Relaxed structures from a DFT study of these cases:
- the reaction Zr* + F* + H(Me2amd)(g) → Zr(Me2amd)* + HF(g) (Me2amd = N,N'-dimethylacetamidinate) at a top Zr atom (originally bonded to already come out onto the surface, 6.4 Å from its site, and has 6 F) on fluorinated monoclinic ZrO2(-111), with 18.0 F per nm²
- the reaction Zr(Me2amd)* + 3 F* → Zr vacancy + ZrF3(Me2amd)(g) (Me2amd = N,N'-dimethylacetamidinate) at a top Zr atom (originally bonded to already come out onto the surface, 6.4 Å from its site, and has 6 F) on fluorinated monoclinic ZrO2(-111), with 18.0 F per nm²
- the reaction Zr* + 4 F* → Zr vacancy + ZrF4(g) at a top Zr atom (originally bonded to already come out onto the surface, 6.4 Å from its site, and has 6 F) on fluorinated monoclinic ZrO2(-111), with 18.0 F per nm²
- the reaction Zr* + 4 F* + H(Me2amd)(g) → Zr vacancy + ZrF3(Me2amd)(g) + HF(g) (Me2amd = N,N'-dimethylacetamidinate) at a top Zr atom (originally bonded to already come out onto the surface, 6.4 Å from its site, and has 6 F) on fluorinated monoclinic ZrO2(-111), with 18.0 F per nm²
- a top Zr atom (originally bonded to already come out onto the surface, 6.4 Å from its site, and has 6 F) carrying 1 Me2amd (the surface has 1 F fewer; Me2amd = N,N'-dimethylacetamidinate) on fluorinated monoclinic ZrO2(-111), with 18.0 F per nm²

They can include metastable forms and reference structures, such as a clean host or a free molecule. Learned potentials proposed many of the starting structures, and made any amorphous part.

A slab (C4F47H9N2O48Zr36), relaxed in r2SCAN+rVV10 with the first 48 atoms held:
146
Lattice="11.9703 0 0 -4.9808 11.1149 0 0 0 30" pbc="T T F"
F 9.416 1.998 6.005
F 3.769 5.708 6.004
F -1.879 9.416 6
F 6.556 1.361 6.582
F 0.907 5.067 6.582
F 7.224 8.771 6.582
F 2.499 2.951 6.812
F 8.819 6.657 6.812
F 3.168 10.36 6.813
F -0.054 2.424 6.918
F 6.268 6.127 6.92
F 0.618 9.832 6.919
F 1.662 0.015 7.116
F 7.983 3.722 7.116
F 2.332 7.427 7.116
F 10.669 0.321 7.457
F 5.018 4.027 7.457
F -0.633 7.733 7.457
Zr 9.733 2.516 7.792
Zr 4.082 6.221 7.793
Zr -1.568 9.925 7.79
O 4.276 0.652 7.855
O -1.375 4.358 7.854
O 4.945 8.062 7.856
Zr 6.382 0.217 8.083
Zr 0.73 3.923 8.081
Zr 7.05 7.628 8.082
Zr 3.832 2.529 8.253
Zr -1.818 6.235 8.253
Zr 4.502 9.94 8.254
F 8.421 0.907 8.529
F 2.77 4.612 8.528
F -2.88 8.319 8.529
Zr 0.496 0.382 8.725
Zr 6.815 4.087 8.724
Zr 1.165 7.793 8.724
F 1.828 2.098 8.913
F 8.149 5.802 8.914
F 2.499 9.507 8.915
O 5.924 2.207 8.965
O 0.273 5.912 8.964
O 6.593 9.617 8.966
O -0.662 2.122 9.224
O 5.658 5.827 9.225
O 0.008 9.533 9.225
O 8.57 3.279 9.473
O 2.92 6.984 9.473
O -2.73 10.69 9.473
O 3.835 2.964 10.206
O -1.806 6.617 10.204
O 4.522 10.374 10.19
O 6.623 0.233 10.519
O 0.988 3.93 10.54
O 7.337 7.66 10.507
O 0.245 0.285 10.817
O 6.537 4.009 10.842
O 0.894 7.707 10.837
Zr -0.094 5.699 11.123
Zr 6.232 9.441 11.142
Zr 5.512 2.037 11.155
Zr 6.041 6.077 11.339
O 4.929 7.878 11.279
O 4.223 0.466 11.354
Zr -0.318 2.292 11.35
Zr 0.383 9.777 11.377
O 9.656 1.748 11.522
O -1.365 4.115 11.492
Zr 2.979 7.269 11.489
Zr 8.584 3.577 11.554
O 4.083 5.442 11.556
O -1.575 9.16 11.59
Zr -2.703 10.958 11.573
Zr 8.413 0.158 11.709
Zr -2.882 7.581 11.745
Zr 2.8 3.856 11.78
O 8.094 5.658 12.031
O 1.77 1.963 12.099
O 2.475 9.317 12.053
O 7.261 1.977 12.342
O 1.717 5.694 12.335
O -3.988 9.377 12.39
O -1.163 6.644 12.631
O 4.463 2.942 12.734
O 5.19 10.345 12.662
O -0.391 1.493 13.362
O 6.044 6.372 13.419
O 0.534 10.207 13.436
O 8.605 3.772 13.64
O 3.324 7.408 13.584
O 8.143 0.101 13.849
O -2.437 11.071 13.752
O -3.18 7.351 13.889
F 0.842 7.634 13.877
O 2.342 3.742 13.998
F 0.054 5.028 14.112
Zr 1.401 1.749 14.221
Zr 7.786 5.535 14.194
Zr 2.287 9.27 14.172
F 6.3 3.884 14.356
Zr 10.318 0.129 14.502
Zr 7.665 2.103 14.517
Zr 1.996 5.865 14.489
F 5.57 1.468 14.614
Zr -1.107 6.828 14.599
F 6.454 8.743 14.612
Zr 4.319 3.412 14.796
Zr -3.419 9.269 14.776
O -1.343 8.789 14.915
O 9.579 1.834 15.099
O 3.905 5.384 15.127
Zr 4.935 7.223 15.096
F 4.2 9.346 15.105
Zr -0.629 10.769 15.19
F -4.618 11.03 15.151
F 3.251 1.721 15.395
F -2.444 5.583 15.505
F 0.674 2.532 15.809
F 6.643 6.068 15.806
F 2.641 7.524 15.77
F 1.128 9.647 15.789
F 0.468 6.382 15.949
F 7.486 0.897 16.238
F 7.951 3.323 16.241
F -2.457 10.524 16.201
F -3.693 8.278 16.387
F 10.217 0.013 16.616
F 4.99 3.273 16.582
F 4.813 0.272 16.934
F 5.028 7.614 16.951
Zr 9.172 1.796 17.313
F 10.68 2.821 17.834
H 2.757 9.626 18.372
H 4.522 9.617 18.427
H 7.001 4.266 18.516
N 8.672 0.358 18.851
N 7.796 2.384 18.878
H 5.783 3.047 18.869
C 3.632 10.024 18.899
C 6.786 3.392 19.127
H 5.673 0.383 19.178
C 7.646 1.116 19.257
C 6.432 0.592 19.939
H 3.607 9.667 19.932
H 6.803 3.699 20.177
H 1.662 10.786 20.476
H 6.022 1.333 20.624

A slab (C4F47H9N2O48Zr36), relaxed in r2SCAN+rVV10 with the first 48 atoms held:
146
Lattice="11.9703 0 0 -4.9808 11.1149 0 0 0 30" pbc="T T F"
F 9.416 1.998 6.005
F 3.769 5.708 6.004
F -1.879 9.416 6
F 6.556 1.361 6.582
F 0.907 5.067 6.582
F 7.224 8.771 6.582
F 2.499 2.951 6.812
F 8.819 6.657 6.812
F 3.168 10.36 6.813
F -0.054 2.424 6.918
F 6.268 6.127 6.92
F 0.618 9.832 6.919
F 1.662 0.015 7.116
F 7.983 3.722 7.116
F 2.332 7.427 7.116
F 10.669 0.321 7.457
F 5.018 4.027 7.457
F -0.633 7.733 7.457
Zr 9.733 2.516 7.792
Zr 4.082 6.221 7.793
Zr -1.568 9.925 7.79
O 4.276 0.652 7.855
O -1.375 4.358 7.854
O 4.945 8.062 7.856
Zr 6.382 0.217 8.083
Zr 0.73 3.923 8.081
Zr 7.05 7.628 8.082
Zr 3.832 2.529 8.253
Zr -1.818 6.235 8.253
Zr 4.502 9.94 8.254
F 8.421 0.907 8.529
F 2.77 4.612 8.528
F -2.88 8.319 8.529
Zr 0.496 0.382 8.725
Zr 6.815 4.087 8.724
Zr 1.165 7.793 8.724
F 1.828 2.098 8.913
F 8.149 5.802 8.914
F 2.499 9.507 8.915
O 5.924 2.207 8.965
O 0.273 5.912 8.964
O 6.593 9.617 8.966
O -0.662 2.122 9.224
O 5.658 5.827 9.225
O 0.008 9.533 9.225
O 8.57 3.279 9.473
O 2.92 6.984 9.473
O -2.73 10.69 9.473
O 3.851 2.979 10.212
O -1.78 6.702 10.204
O 4.533 10.402 10.19
O 6.665 0.243 10.523
O 7.331 7.662 10.529
O 1.038 3.955 10.56
O 0.231 0.31 10.836
O 6.544 4.003 10.841
O 0.908 7.691 10.801
Zr 5.551 2.011 11.144
Zr 6.215 9.443 11.14
O 4.225 0.455 11.203
O -1.403 4.159 11.212
Zr -0.09 5.732 11.165
Zr -0.273 2.382 11.342
Zr 6.03 6.09 11.332
O 4.897 7.876 11.282
Zr 0.38 9.758 11.367
Zr 8.617 3.554 11.506
Zr 2.946 7.257 11.543
Zr -2.69 10.986 11.512
O 9.745 1.747 11.608
O 4.08 5.45 11.611
O -1.568 9.155 11.637
Zr 8.436 0.169 11.741
Zr 2.806 3.86 11.793
Zr -2.851 7.576 11.75
O 8.094 5.624 12.015
O 2.466 9.336 12.026
O 1.772 1.905 12.095
O 7.334 1.984 12.378
O 1.679 5.685 12.425
O -3.976 9.403 12.367
O 4.516 2.862 12.721
O -1.246 6.461 12.726
O 5.126 10.288 12.672
F 0.473 8.131 13.242
O 0.542 10.521 13.343
O -0.176 2.857 13.407
O 6.168 6.536 13.388
O 2.659 0.085 13.644
O 8.968 3.784 13.604
O 3.198 7.496 13.724
O 8.091 0.031 13.914
F 0.08 0.204 13.942
O -3.163 7.489 13.922
O 2.456 3.696 13.965
Zr 7.861 5.609 14.093
Zr 2.091 9.272 14.111
Zr 1.478 1.832 14.221
F 6.531 3.869 14.168
F 6.295 8.908 14.526
Zr 7.804 2.072 14.614
F 0.089 5.231 14.611
Zr -3.553 9.516 14.601
F 5.7 1.555 14.729
Zr 4.5 3.423 14.725
O 4.255 5.351 14.705
Zr 2.224 5.747 14.709
Zr -1.019 7.196 14.671
Zr 5.103 10.825 14.67
O 9.838 1.68 14.832
O -1.486 9.133 14.929
Zr -1.363 3.559 15.037
Zr -0.657 10.991 15
F -2.289 5.567 15.164
Zr 5.04 7.216 15.188
F 1.076 7.474 15.314
F 3.307 1.842 15.42
F 3.892 9.249 15.381
F 1.122 9.989 15.737
F 1.637 0.103 15.796
F 0.355 2.474 15.801
F 6.77 6.026 15.761
F 8.491 3.557 15.94
F 3.254 6.927 16.206
F 7.682 1.105 16.278
F 2.028 4.706 16.328
F -3.753 8.602 16.264
F 5.991 10.758 16.369
F 5.308 3.409 16.472
N -0.845 6.689 16.862
F 5.531 7.845 16.9
F -0.75 11.093 16.903
N -1.068 4.36 17.029
H -0.614 8.778 17.006
H 10.37 2.335 17.268
C -0.88 5.555 17.578
C -0.506 7.899 17.626
C -1.274 3.187 17.879
H 0.527 7.88 17.984
H -0.357 2.863 18.374
H -1.182 8.042 18.469
H 9.894 3.345 18.601
C -0.681 5.64 19.067
H 0.206 6.231 19.293
H -0.565 4.665 19.522
H -1.531 6.143 19.533

A slab (C4F47H9N2O48Zr36), relaxed in r2SCAN+rVV10 with the first 48 atoms held:
146
Lattice="11.9703 0 0 -4.9808 11.1149 0 0 0 30" pbc="T T F"
F 9.416 1.998 6.005
F 3.769 5.708 6.004
F -1.879 9.416 6
F 6.556 1.361 6.582
F 0.907 5.067 6.582
F 7.224 8.771 6.582
F 2.499 2.951 6.812
F 8.819 6.657 6.812
F 3.168 10.36 6.813
F -0.054 2.424 6.918
F 6.268 6.127 6.92
F 0.618 9.832 6.919
F 1.662 0.015 7.116
F 7.983 3.722 7.116
F 2.332 7.427 7.116
F 10.669 0.321 7.457
F 5.018 4.027 7.457
F -0.633 7.733 7.457
Zr 9.733 2.516 7.792
Zr 4.082 6.221 7.793
Zr -1.568 9.925 7.79
O 4.276 0.652 7.855
O -1.375 4.358 7.854
O 4.945 8.062 7.856
Zr 6.382 0.217 8.083
Zr 0.73 3.923 8.081
Zr 7.05 7.628 8.082
Zr 3.832 2.529 8.253
Zr -1.818 6.235 8.253
Zr 4.502 9.94 8.254
F 8.421 0.907 8.529
F 2.77 4.612 8.528
F -2.88 8.319 8.529
Zr 0.496 0.382 8.725
Zr 6.815 4.087 8.724
Zr 1.165 7.793 8.724
F 1.828 2.098 8.913
F 8.149 5.802 8.914
F 2.499 9.507 8.915
O 5.924 2.207 8.965
O 0.273 5.912 8.964
O 6.593 9.617 8.966
O -0.662 2.122 9.224
O 5.658 5.827 9.225
O 0.008 9.533 9.225
O 8.57 3.279 9.473
O 2.92 6.984 9.473
O -2.73 10.69 9.473
O 3.831 2.967 10.223
O -1.798 6.615 10.203
O 4.528 10.411 10.177
O 6.615 0.253 10.509
O 0.994 3.913 10.549
O 7.348 7.665 10.493
O 0.24 0.282 10.803
O 6.542 4.012 10.837
O 0.891 7.698 10.849
Zr -0.058 5.697 11.141
Zr 6.227 9.422 11.115
Zr 5.496 2.054 11.166
O 4.918 7.873 11.202
Zr -0.31 2.286 11.338
Zr 6.03 6.085 11.309
O 4.219 0.472 11.357
Zr 0.378 9.786 11.367
O 9.66 1.748 11.545
Zr 8.597 3.581 11.531
O -1.356 4.108 11.51
Zr 2.962 7.24 11.536
O 4.086 5.44 11.557
O -1.579 9.165 11.594
Zr -2.711 10.965 11.56
Zr 8.391 0.159 11.687
Zr -2.864 7.583 11.721
Zr 2.797 3.871 11.841
O 8.101 5.657 12.006
O 2.439 9.352 12.015
O 1.78 1.945 12.106
O 7.272 1.988 12.338
O 1.705 5.654 12.37
O -3.998 9.398 12.375
O -1.152 6.626 12.644
O 5.118 10.279 12.629
O 4.511 2.948 12.792
O -0.337 1.379 13.309
O 6.058 6.437 13.369
O 0.515 10.202 13.439
O 3.416 7.586 13.551
O 8.596 3.793 13.654
O -2.437 11.1 13.751
O 8.137 0.124 13.901
O -3.193 7.398 13.856
O 2.302 3.633 14.007
F 0.884 7.562 13.97
Zr 7.751 5.599 14.136
Zr 2.28 9.242 14.135
Zr 1.404 1.722 14.212
F -0.011 4.999 14.286
Zr 10.342 0.007 14.434
Zr 7.767 2.131 14.472
F 6.378 3.88 14.566
Zr -1.136 6.858 14.615
F 6.389 8.859 14.566
Zr -3.41 9.298 14.74
F 5.714 1.458 14.78
O 9.707 1.837 14.935
Zr 4.327 3.421 14.868
O 3.997 5.386 14.897
Zr 1.895 5.684 14.863
O -1.348 8.825 14.902
Zr 4.901 7.252 15.062
F 4.118 9.379 15.198
Zr -0.603 10.771 15.216
F -4.585 11.023 15.156
F 3.243 1.703 15.437
F 9.428 5.626 15.462
F 0.245 2.322 15.846
F 6.658 6.154 15.762
F 2.681 7.392 15.82
F 1.203 9.706 15.799
F 0.255 6.571 16.088
F -2.439 10.533 16.207
F 1.976 4.569 16.413
F 8.217 8.338 16.353
F 10.284 0.039 16.506
F 7.987 2.571 16.481
F 4.927 3.325 16.675
F 5.033 7.65 16.919
F 4.844 0.256 16.964
Zr 10.23 2.272 16.959
F -1.526 4.128 17.258
H 1.552 1.537 18.004
H -4.05 11.02 18.293
N -0.457 1.495 18.521
C 0.88 0.947 18.625
H 7.243 1.525 18.62
N 9.316 1.506 18.744
H 2.945 11.018 18.804
C 10.468 0.942 19.132
C 8.027 0.951 19.108
H 5.45 9.97 19.402
H 1.25 1.006 19.653
C 5.567 10.867 20.02
H 7.866 1.013 20.188
H 6.531 10.806 20.519
H 4.767 10.869 20.758

A slab (C4F47H9N2O48Zr36), relaxed in r2SCAN+rVV10 with the first 48 atoms held:
146
Lattice="11.9703 0 0 -4.9808 11.1149 0 0 0 30" pbc="T T F"
F 9.416 1.998 6.005
F 3.769 5.708 6.004
F -1.879 9.416 6
F 6.556 1.361 6.582
F 0.907 5.067 6.582
F 7.224 8.771 6.582
F 2.499 2.951 6.812
F 8.819 6.657 6.812
F 3.168 10.36 6.813
F -0.054 2.424 6.918
F 6.268 6.127 6.92
F 0.618 9.832 6.919
F 1.662 0.015 7.116
F 7.983 3.722 7.116
F 2.332 7.427 7.116
F 10.669 0.321 7.457
F 5.018 4.027 7.457
F -0.633 7.733 7.457
Zr 9.733 2.516 7.792
Zr 4.082 6.221 7.793
Zr -1.568 9.925 7.79
O 4.276 0.652 7.855
O -1.375 4.358 7.854
O 4.945 8.062 7.856
Zr 6.382 0.217 8.083
Zr 0.73 3.923 8.081
Zr 7.05 7.628 8.082
Zr 3.832 2.529 8.253
Zr -1.818 6.235 8.253
Zr 4.502 9.94 8.254
F 8.421 0.907 8.529
F 2.77 4.612 8.528
F -2.88 8.319 8.529
Zr 0.496 0.382 8.725
Zr 6.815 4.087 8.724
Zr 1.165 7.793 8.724
F 1.828 2.098 8.913
F 8.149 5.802 8.914
F 2.499 9.507 8.915
O 5.924 2.207 8.965
O 0.273 5.912 8.964
O 6.593 9.617 8.966
O -0.662 2.122 9.224
O 5.658 5.827 9.225
O 0.008 9.533 9.225
O 8.57 3.279 9.473
O 2.92 6.984 9.473
O -2.73 10.69 9.473
O 3.855 2.969 10.213
O -1.778 6.699 10.209
O 4.53 10.402 10.191
O 6.659 0.247 10.53
O 7.337 7.661 10.532
O 1.041 3.96 10.567
O 0.222 0.301 10.832
O 6.544 4.005 10.844
O 0.909 7.695 10.804
Zr 6.214 9.445 11.146
O 4.218 0.452 11.209
Zr 5.535 2.02 11.174
O -1.403 4.158 11.207
Zr -0.088 5.731 11.164
Zr -0.274 2.382 11.336
Zr 6.037 6.092 11.33
O 4.898 7.881 11.277
Zr 0.379 9.766 11.364
Zr 8.615 3.551 11.504
Zr 2.95 7.266 11.529
Zr -2.696 10.979 11.512
O 9.744 1.742 11.606
O 4.083 5.461 11.576
O -1.566 9.148 11.644
Zr 8.433 0.173 11.741
Zr 2.825 3.861 11.787
Zr -2.849 7.568 11.761
O 8.111 5.613 12.018
O 2.463 9.344 12.029
O 1.755 1.888 12.08
O 7.329 1.984 12.384
O 1.694 5.708 12.437
O -3.977 9.398 12.374
O -1.212 6.448 12.737
O 5.115 10.284 12.68
O 4.499 2.866 12.753
F 0.48 8.144 13.269
O 0.546 10.539 13.347
O -0.2 2.857 13.406
O 6.235 6.606 13.365
O 2.651 0.074 13.647
O 8.966 3.76 13.596
O 3.19 7.506 13.72
O 8.088 0.046 13.928
F 0.063 0.22 13.944
O 2.407 3.69 13.878
O -3.135 7.483 13.929
Zr 7.872 5.591 14.098
Zr 2.096 9.292 14.11
Zr 1.472 1.837 14.201
F 6.506 3.885 14.15
O 4.308 5.393 14.468
F 6.299 8.938 14.539
Zr 7.771 2.098 14.617
Zr 2.277 5.736 14.644
Zr -3.541 9.509 14.602
F 0.178 5.205 14.722
Zr -0.986 7.207 14.671
Zr 5.095 10.842 14.682
F 5.665 1.597 14.76
Zr 4.44 3.48 14.819
O 9.817 1.695 14.882
Zr -1.361 3.552 15.034
O -1.474 9.134 14.952
Zr -0.66 11.004 14.999
F -2.234 5.547 15.09
Zr 5.061 7.224 15.134
F 1.113 7.433 15.333
F 3.276 1.83 15.408
F 3.89 9.239 15.376
F 6.757 6.019 15.745
F 1.122 9.986 15.74
F 1.611 0.091 15.798
F 0.383 2.53 15.804
F 8.443 3.625 15.913
F 2.697 4.373 16.132
F 3.292 6.816 16.177
F 7.645 1.151 16.292
F -3.76 8.591 16.265
F 5.949 10.77 16.397
F 5.392 3.509 16.485
F 4.244 0.007 16.902
N -0.948 6.721 16.857
F 5.517 7.826 16.868
N -1.16 4.392 17.05
H -0.152 8.665 17.006
H 10.526 2.316 17.292
C -1.144 5.61 17.585
C -0.682 7.951 17.624
C -1.428 3.23 17.9
H -1.608 8.43 17.953
H 9.564 3.284 18.38
H -0.038 7.763 18.483
H -0.641 3.072 18.64
C -1.328 5.748 19.072
H -1.87 6.659 19.312
H -1.866 4.905 19.49
H -0.355 5.8 19.568

A slab (C4F47H9N2O48Zr36), relaxed in r2SCAN+rVV10 with the first 48 atoms held:
146
Lattice="11.9703 0 0 -4.9808 11.1149 0 0 0 30" pbc="T T F"
F 9.416 1.998 6.005
F 3.769 5.708 6.004
F -1.879 9.416 6
F 6.556 1.361 6.582
F 0.907 5.067 6.582
F 7.224 8.771 6.582
F 2.499 2.951 6.812
F 8.819 6.657 6.812
F 3.168 10.36 6.813
F -0.054 2.424 6.918
F 6.268 6.127 6.92
F 0.618 9.832 6.919
F 1.662 0.015 7.116
F 7.983 3.722 7.116
F 2.332 7.427 7.116
F 10.669 0.321 7.457
F 5.018 4.027 7.457
F -0.633 7.733 7.457
Zr 9.733 2.516 7.792
Zr 4.082 6.221 7.793
Zr -1.568 9.925 7.79
O 4.276 0.652 7.855
O -1.375 4.358 7.854
O 4.945 8.062 7.856
Zr 6.382 0.217 8.083
Zr 0.73 3.923 8.081
Zr 7.05 7.628 8.082
Zr 3.832 2.529 8.253
Zr -1.818 6.235 8.253
Zr 4.502 9.94 8.254
F 8.421 0.907 8.529
F 2.77 4.612 8.528
F -2.88 8.319 8.529
Zr 0.496 0.382 8.725
Zr 6.815 4.087 8.724
Zr 1.165 7.793 8.724
F 1.828 2.098 8.913
F 8.149 5.802 8.914
F 2.499 9.507 8.915
O 5.924 2.207 8.965
O 0.273 5.912 8.964
O 6.593 9.617 8.966
O -0.662 2.122 9.224
O 5.658 5.827 9.225
O 0.008 9.533 9.225
O 8.57 3.279 9.473
O 2.92 6.984 9.473
O -2.73 10.69 9.473
O 3.838 2.948 10.205
O -1.814 6.639 10.212
O 4.531 10.405 10.197
O 6.67 0.24 10.53
O 1 3.939 10.54
O 7.344 7.636 10.568
O 0.226 0.3 10.829
O 6.552 4.006 10.819
O 0.898 7.702 10.848
Zr 5.552 2.02 11.127
Zr -0.116 5.744 11.17
Zr 6.224 9.434 11.159
O 4.25 0.465 11.294
Zr -0.265 2.357 11.293
Zr 6.037 6.074 11.349
O 4.91 7.872 11.257
Zr 0.394 9.781 11.349
O -1.396 4.142 11.374
Zr 8.611 3.54 11.489
Zr 2.969 7.25 11.518
Zr -2.687 10.963 11.539
O 9.753 1.747 11.623
O 4.066 5.438 11.562
O -1.573 9.15 11.569
Zr 8.456 0.152 11.774
Zr 2.794 3.846 11.799
Zr -2.84 7.572 11.811
O 2.474 9.321 12.038
O 1.741 1.899 12.09
O 8.1 5.554 12.104
O 7.336 1.997 12.331
O 1.672 5.66 12.386
O -3.968 9.405 12.378
O 4.544 2.961 12.683
O -1.157 6.609 12.709
O 5.152 10.296 12.688
F -0.203 2.653 13.423
O 6.049 6.448 13.393
O 0.477 10.118 13.394
O 2.702 0.087 13.649
O 3.256 7.44 13.629
F 8.817 3.693 13.698
O 2.434 3.676 13.935
O -3.258 7.426 13.925
O 8.085 0.025 13.964
Zr 2.166 9.218 14.141
Zr 7.688 5.551 14.193
F 0.788 7.557 14.201
Zr 1.478 1.688 14.257
O 0.182 0.144 14.357
Zr 7.546 2.014 14.637
O 6.55 3.861 14.637
F 0.06 5.232 14.641
Zr 2.073 5.714 14.571
F 6.248 8.833 14.616
O 5.629 1.434 14.735
Zr 4.582 3.343 14.684
Zr -3.548 9.466 14.654
Zr 5.222 10.864 14.719
Zr -1.255 6.977 14.798
F 9.731 1.706 14.855
O 4.125 5.334 14.894
O -1.496 8.986 14.886
Zr -0.645 10.877 15.148
Zr 4.868 7.187 15.189
F 3.954 9.226 15.334
F 3.281 1.801 15.422
F 9.372 5.515 15.461
F 6.712 6.299 15.815
F 1.16 9.812 15.797
F 2.626 7.193 15.919
F -2.785 10.893 15.994
F 0.983 2.365 16.167
F 8.113 8.582 16.328
F 1.942 4.717 16.383
F 7.737 1.892 16.53
F -0.451 6.987 16.537
F 5.588 10.724 16.592
F 4.225 3.513 16.807
F 4.516 0.118 17.029
F 4.935 7.464 17.058
Zr 2.355 3.08 17.721
H -0.163 0.662 18.195
H -3.984 10.457 18.218
C 0.707 0.271 18.714
N 1.76 1.264 18.677
H 5.688 1.456 18.702
F 1.585 4.243 18.981
N 3.736 2.165 19.087
C 2.967 1.081 19.221
H 5.56 3.142 19.22
H -0.685 10.56 19.34
C 5.156 2.142 19.366
H 0.414 0.052 19.744
H -2.33 10.183 19.885
C -1.555 10.943 19.876
H 5.347 1.849 20.402
H 3.737 0.042 20.901

A slab (C4F47H9N2O48Zr36), relaxed in r2SCAN+rVV10 with the first 48 atoms held:
146
Lattice="11.9703 0 0 -4.9808 11.1149 0 0 0 30" pbc="T T F"
F 9.416 1.998 6.005
F 3.769 5.708 6.004
F -1.879 9.416 6
F 6.556 1.361 6.582
F 0.907 5.067 6.582
F 7.224 8.771 6.582
F 2.499 2.951 6.812
F 8.819 6.657 6.812
F 3.168 10.36 6.813
F -0.054 2.424 6.918
F 6.268 6.127 6.92
F 0.618 9.832 6.919
F 1.662 0.015 7.116
F 7.983 3.722 7.116
F 2.332 7.427 7.116
F 10.669 0.321 7.457
F 5.018 4.027 7.457
F -0.633 7.733 7.457
Zr 9.733 2.516 7.792
Zr 4.082 6.221 7.793
Zr -1.568 9.925 7.79
O 4.276 0.652 7.855
O -1.375 4.358 7.854
O 4.945 8.062 7.856
Zr 6.382 0.217 8.083
Zr 0.73 3.923 8.081
Zr 7.05 7.628 8.082
Zr 3.832 2.529 8.253
Zr -1.818 6.235 8.253
Zr 4.502 9.94 8.254
F 8.421 0.907 8.529
F 2.77 4.612 8.528
F -2.88 8.319 8.529
Zr 0.496 0.382 8.725
Zr 6.815 4.087 8.724
Zr 1.165 7.793 8.724
F 1.828 2.098 8.913
F 8.149 5.802 8.914
F 2.499 9.507 8.915
O 5.924 2.207 8.965
O 0.273 5.912 8.964
O 6.593 9.617 8.966
O -0.662 2.122 9.224
O 5.658 5.827 9.225
O 0.008 9.533 9.225
O 8.57 3.279 9.473
O 2.92 6.984 9.473
O -2.73 10.69 9.473
O 3.85 2.972 10.2
O -1.798 6.658 10.209
O 4.535 10.418 10.188
O 6.675 0.236 10.538
O 1.015 3.951 10.539
O 7.333 7.637 10.549
O 0.22 0.304 10.827
O 6.557 4.02 10.819
O 0.903 7.699 10.844
Zr 5.542 2.035 11.156
Zr -0.108 5.73 11.154
Zr 6.223 9.444 11.152
O 4.245 0.462 11.254
Zr -0.242 2.356 11.305
O -1.399 4.152 11.304
Zr 6.04 6.07 11.336
O 4.897 7.87 11.25
Zr 0.39 9.788 11.34
Zr 8.624 3.551 11.48
Zr 2.971 7.255 11.51
O 4.069 5.459 11.622
O -1.559 9.147 11.601
Zr -2.692 10.997 11.562
O 9.773 1.748 11.653
Zr 8.456 0.167 11.755
Zr 2.821 3.806 11.815
Zr -2.848 7.589 11.775
O 2.475 9.309 12.046
O 1.757 1.908 12.083
O 8.114 5.576 12.086
O 7.358 2.014 12.316
O -3.967 9.404 12.339
O 1.662 5.671 12.4
O 4.535 2.916 12.69
O -1.156 6.568 12.737
O 5.091 10.23 12.671
F -0.147 2.855 13.35
O 6.106 6.522 13.373
O 0.494 10.194 13.376
O 2.718 0.066 13.663
F 8.894 3.743 13.677
O 3.215 7.457 13.765
O 2.459 3.71 13.944
O -3.214 7.488 13.89
O 8.1 0.07 13.961
O 0.126 0.207 14.063
F 0.742 7.645 14.118
Zr 2.161 9.306 14.135
Zr 7.739 5.565 14.171
Zr 1.425 1.75 14.367
O 6.565 3.923 14.437
Zr 2.13 5.706 14.498
Zr 7.569 2.088 14.602
F 6.307 8.902 14.597
Zr -3.55 9.569 14.607
Zr -1.272 7.117 14.722
Zr 5.252 10.924 14.657
O 5.689 1.467 14.778
F 9.753 1.749 14.807
Zr 4.586 3.403 14.821
O 4.127 5.421 14.917
O -1.49 9.072 14.942
F 0.104 5.388 15.018
Zr 4.98 7.242 15.078
Zr -0.626 10.993 15.115
F 3.979 9.235 15.337
F 3.283 1.841 15.431
F 9.434 5.59 15.411
F 6.772 6.354 15.8
F 1.188 9.895 15.795
F 1.825 0.024 15.911
F 0.488 2.439 15.886
F 1.946 6.98 16.159
F -3.774 8.62 16.269
F 2.08 4.596 16.369
F 7.868 2.275 16.478
F 5.758 10.768 16.5
F 4.921 3.443 16.703
F -0.653 7.053 16.724
F 4.669 7.294 16.942
F -0.696 11.055 17.006
Zr 0.738 5.656 17.566
H 8.883 4.311 17.694
H 10.976 1.66 17.991
H 9.215 6.023 17.996
H 1.364 1.764 18.09
H 2.694 2.898 18.346
N -1.099 4.8 18.255
C 9.439 5.01 18.324
C -0.512 3.632 18.569
N 0.812 3.751 18.581
C 1.701 2.611 18.689
C 10.744 2.351 18.807
H 9.667 2.482 18.857
F 1.382 6.737 18.958
H 9.084 4.907 19.352
H 11.105 1.887 19.726
H 1.787 2.294 19.732
